Relaxed point defects in Li2MgCdAs2 (P-4m2)

Each is one defect in a periodic cell, named by the atoms that it adds and removes. Nearby atoms may have rearranged, and its site needn't be the most stable one. Unless it was free, the lattice is the bulk crystal's, which may come from another functional.

Li in place of one Cd atom (As36Cd17Li37Mg18, charge -1), relaxed in r2SCAN:
108
Lattice="-4.4015 -4.4015 12.4176 8.8031 -8.8031 6.2088 4.4015 13.2046 0" pbc="T T T"
Li 0 0.002 0.069
As 4.399 6.598 1.498
As 4.401 11.036 1.516
Cd 4.389 -4.388 3.105
Li 2.146 -2.149 3.105
Li 0 -0.002 3.104
Cd 4.367 -0.003 3.131
Li 2.147 2.147 3.105
Li 6.594 2.195 3.105
Cd 4.389 4.387 3.101
Li 2.201 6.602 3.108
Li 6.591 6.606 3.108
Cd 4.399 8.833 3.076
As 6.597 -4.395 4.707
As 2.166 -0.001 4.693
As 6.603 0.003 4.711
As 2.197 4.398 4.711
As 6.598 4.4 4.711
As 2.206 8.807 4.712
As 6.596 8.806 4.71
Mg 6.631 -6.593 6.226
Li 4.399 -4.403 6.213
Li 8.803 -4.434 6.235
Mg 2.208 -2.173 6.19
Mg 6.608 -2.197 6.209
Li 0.002 0.001 6.151
Li 4.366 0 6.186
Li 8.808 0.008 6.215
Mg 2.207 2.17 6.188
Mg 6.606 2.198 6.212
Mg 11.034 2.195 6.227
Li 0.002 4.395 6.209
Li 4.396 4.401 6.213
Li 8.81 4.403 6.221
Mg 2.2 6.602 6.205
Mg 6.605 6.605 6.208
Li 4.402 8.813 6.208
As 4.405 -6.607 7.709
As 8.803 -6.634 7.725
As 0.002 -2.199 7.703
As 4.408 -2.205 7.711
As 8.807 -2.196 7.709
As 0.002 2.199 7.7
As 4.405 2.202 7.709
As 8.808 2.208 7.71
As 4.402 6.603 7.71
Li 6.655 -6.655 9.314
Li 2.207 -6.608 9.314
Cd -0.006 -4.398 9.314
Cd 4.416 -4.415 9.314
Cd 8.805 -4.435 9.286
Li -2.2 -2.203 9.314
Li 2.203 -2.207 9.306
Li 6.613 -2.206 9.316
Cd -0.003 -0.001 9.298
Cd 4.407 -0.004 9.306
Cd 8.817 0.009 9.311
Li 2.201 2.201 9.304
Li 6.61 2.208 9.314
Li 11.057 2.252 9.316
Cd -0.001 4.39 9.313
Cd 4.403 4.397 9.316
Cd 8.839 4.4 9.342
Li 2.201 6.603 9.322
As 6.639 -8.804 10.904
As -2.204 -4.402 10.925
As 2.203 -4.404 10.918
As 6.61 -4.405 10.922
As -2.199 0.002 10.911
As 2.202 -0.002 10.913
As 6.607 0.003 10.921
As 2.201 4.397 10.916
As 6.602 4.403 10.922
Mg 6.596 -10.974 12.402
Li 4.439 -8.802 12.397
Mg 2.197 -6.606 12.421
Mg 6.598 -6.633 12.398
Li -0.008 -4.402 12.426
Li 4.409 -4.404 12.42
Mg -2.233 -2.194 12.431
Mg 2.196 -2.204 12.416
Mg 6.605 -2.204 12.416
Li -0.004 -0.005 12.419
Li 4.402 0.003 12.42
Li 8.811 0.005 12.426
Mg -2.201 2.199 12.412
Mg 2.193 2.199 12.414
Mg 6.602 2.206 12.422
Li -0.001 4.439 12.445
Li 4.397 4.41 12.422
Mg 2.168 6.596 12.434
As -0.007 -6.596 13.915
As 4.399 -6.601 13.917
As -0.004 -2.207 13.915
As 4.401 -2.2 13.917
As 8.803 -2.2 13.922
As 4.395 2.203 13.918
As 8.799 2.2 13.924
Cd 4.397 -8.802 15.522
Li 2.192 -6.596 15.521
Li 6.603 -6.602 15.514
Cd 4.4 -4.408 15.526
Li 6.602 -2.201 15.532
Cd 4.403 -0.001 15.529
Cd 8.8 -0.001 15.537
Li 6.598 2.203 15.532
As 6.602 -4.404 17.124
As 6.602 0 17.136
